Relaxed surfaces of Ba3Ga4O9 (P-1)

Miller indices refer to the conventional cell with roughly a = 7.1 Å, b = 8.3 Å, c = 10.0 Å, alpha = 85.4°, beta = 74.0°, gamma = 73.8°. A slab's termination, or an adsorbate's site, needn't be the most stable one. Unless it was free, the lattice is the bulk crystal's, which may come from another functional.

A (100) slab (12 Ba, 16 Ga and 36 O atoms), relaxed in RPBE with the first 32 atoms held:
64
Lattice="8.4955 0 0 0.9399 10.1545 0 0 0 28.637" pbc="T T F"
Ga 2.745 1.953 11.409
O 2.772 7.368 11.434
O 2.774 0.07 11.611
Ga 8.311 3.109 11.612
O 5.946 7.651 11.737
Ga 5.326 3.973 12.09
Ba 8.564 6.787 12.331
O 8.62 9.47 12.311
O 4.315 2.402 12.399
O 1.338 2.55 12.558
Ga 4.299 7.128 12.585
O 7.011 3.671 12.86
O 4.345 5.297 13.005
Ba 6.111 10.067 13.136
Ba 2.151 10.011 13.974
O 4.209 8.211 14.088
O 0.673 5.735 14.549
Ba 2.732 3.935 14.663
Ba 7.267 3.879 15.501
O 9.033 8.649 15.632
O 5.427 0.121 15.777
O 2.605 1.241 16.079
Ga 9.079 6.818 16.052
O 8.123 1.39 16.238
O 4.758 4.476 16.326
Ba 4.815 7.159 16.306
Ga 8.052 9.973 16.547
O 7.432 6.294 16.9
Ga 4.128 0.683 17.025
O 1.168 3.721 17.026
Ga 1.198 1.838 17.229
O 2.11 6.578 17.203
O 7.203 3.561 8.018
Ba 0.688 2.029 8.369
Ba 5.348 1.99 9.01
O 7.171 6.718 9.062
O 4.32 8.106 9.168
Ga 7.15 4.9 9.31
O 1.625 9.668 9.47
O 2.807 2.659 9.666
Ba 3.097 5.489 9.695
O 6.946 9.707 9.725
Ga 6.088 8.009 9.834
O 5.449 4.404 10.248
Ga 3.12 8.949 10.339
O 7.637 1.786 10.443
O 8.697 4.597 10.485
Ga 8.617 10.016 10.565
Ga 4.761 3.93 18.072
O 4.801 2.005 18.194
O 4.681 9.349 18.152
Ga 1.762 4.997 18.298
O 7.929 9.542 18.389
Ga 7.29 5.937 18.803
O 6.433 4.239 18.912
Ba 1.786 8.457 18.942
O 1.136 1.132 18.971
O 3.258 4.278 19.167
Ga 6.228 9.046 19.328
O 0.563 5.84 19.469
Ba 7.09 1.801 19.627
O 6.207 7.228 19.575
Ba 3.255 1.763 20.268
O 5.236 0.23 20.619

A (100) slab with OH added as an adsorbate (12 Ba, 16 Ga, 1 H and 37 O atoms, net moment 1 μB), relaxed in RPBE with the first 32 atoms held:
66
Lattice="8.4955 0 0 0.9399 10.1545 0 0 0 28.637" pbc="T T F"
O 7.203 3.561 6.768
Ba 0.688 2.029 7.119
Ba 5.348 1.99 7.76
O 7.171 6.718 7.812
O 4.32 8.106 7.918
Ga 7.15 4.9 8.06
O 1.625 9.668 8.22
O 2.807 2.659 8.416
Ba 3.097 5.489 8.445
O 6.946 9.707 8.475
Ga 6.088 8.009 8.584
O 5.449 4.404 8.998
Ga 3.12 8.949 9.089
O 7.637 1.786 9.193
O 8.697 4.597 9.235
Ga 8.617 10.016 9.315
Ga 2.745 1.953 10.159
O 2.772 7.368 10.184
O 2.774 0.07 10.361
Ga 8.311 3.109 10.362
O 5.946 7.651 10.487
Ga 5.326 3.973 10.84
O 4.315 2.402 11.149
Ba 8.564 6.787 11.081
O 8.62 9.47 11.061
O 1.338 2.55 11.308
Ga 4.299 7.128 11.335
O 7.011 3.671 11.61
O 4.345 5.297 11.755
Ba 6.111 10.067 11.886
Ba 2.151 10.011 12.724
O 4.209 8.211 12.838
O 0.675 5.767 13.302
Ba 2.715 3.983 13.438
Ba 7.223 3.936 14.298
O 9.068 8.662 14.422
O 5.399 0.072 14.537
O 2.635 1.327 14.737
Ga 9.081 6.825 14.83
O 8.089 1.396 14.854
O 4.72 4.48 15.134
Ba 4.784 7.19 15.147
Ga 8.045 9.982 15.274
Ga 4.095 0.695 15.744
O 1.095 3.753 15.75
O 7.43 6.322 15.652
Ga 1.16 1.867 15.823
O 2.143 6.577 15.947
O 4.642 9.336 16.848
Ga 4.738 3.863 16.885
O 4.759 1.935 17.013
Ga 1.764 5.013 17.025
O 7.885 9.58 17.132
O 1.106 1.141 17.501
Ga 7.289 5.887 17.543
O 6.437 4.193 17.66
O 3.207 4.231 17.928
Ba 1.787 8.6 17.927
Ga 6.204 9.016 17.944
O 0.541 5.805 18.216
O 6.157 7.203 18.237
Ba 7.227 1.735 18.541
Ba 2.933 1.72 19.113
O 5.12 0.163 19.307
O 0.786 0.223 20.052
H 1.595 10.067 20.962

A (100) slab (12 Ba, 16 Ga and 36 O atoms), relaxed in RPBE with the first 32 atoms held:
64
Lattice="8.4955 0 0 0.9399 10.1545 0 0 0 28.637" pbc="T T F"
O 7.203 3.561 6.768
Ba 0.688 2.029 7.119
Ba 5.348 1.99 7.76
O 7.171 6.718 7.812
O 4.32 8.106 7.918
Ga 7.15 4.9 8.06
O 1.625 9.668 8.22
O 2.807 2.659 8.416
Ba 3.097 5.489 8.445
O 6.946 9.707 8.475
Ga 6.088 8.009 8.584
O 5.449 4.404 8.998
Ga 3.12 8.949 9.089
O 7.637 1.786 9.193
O 8.697 4.597 9.235
Ga 8.617 10.016 9.315
Ga 2.745 1.953 10.159
O 2.772 7.368 10.184
O 2.774 0.07 10.361
Ga 8.311 3.109 10.362
O 5.946 7.651 10.487
Ga 5.326 3.973 10.84
O 4.315 2.402 11.149
Ba 8.564 6.787 11.081
O 8.62 9.47 11.061
O 1.338 2.55 11.308
Ga 4.299 7.128 11.335
O 7.011 3.671 11.61
O 4.345 5.297 11.755
Ba 6.111 10.067 11.886
Ba 2.151 10.011 12.724
O 4.209 8.211 12.838
O 0.687 5.783 13.299
Ba 2.722 4.012 13.451
Ba 7.235 3.968 14.308
O 9.168 8.711 14.572
O 6.302 10.138 14.568
O 2.534 1.263 14.841
Ga 9.1 6.834 14.815
O 4.738 4.594 15.044
O 7.992 1.442 15.113
Ba 4.874 7.27 15.144
Ga 8 9.969 15.348
O 7.454 6.372 15.641
Ga 4.071 0.684 15.763
O 1.09 3.723 15.844
O 2.173 6.552 15.913
Ga 1.131 1.842 16.001
Ga 4.737 3.975 16.777
O 4.776 2.043 16.873
O 4.606 9.414 16.961
Ga 1.758 5.027 17.05
O 7.866 9.557 17.19
Ga 7.281 5.98 17.545
O 6.424 4.28 17.593
Ba 1.786 8.509 17.616
O 1.096 1.138 17.744
O 3.255 4.298 17.906
Ga 6.18 9.079 18.114
O 0.553 5.906 18.2
Ba 7.056 1.833 18.343
O 6.125 7.245 18.259
Ba 3.225 1.793 18.994
O 5.19 0.269 19.392
